Relaxed structures from a DFT study of Al on Y's site in Y2O3 (Ia-3); on the Y site with 6 O at 2.25 to 2.33 Å

They can include metastable forms, forms that only their symmetry keeps from distorting, and reference structures, such as a clean host or a free molecule. Many lattices were held, and may come from another functional. Learned potentials proposed many of the starting structures, and made any amorphous part.

The perfect crystal (Y2O3), relaxed in r2SCAN with the lattice held:
{"group": "Ia-3", "cell": {"a": 10.609}, "sites": [["O", "48e", 0.1092, 0.1516, 0.6201], ["Y", "8b", 0.25, 0.25, 0.25], ["Y", "24d", 0, 0.25, 0.4675]]}
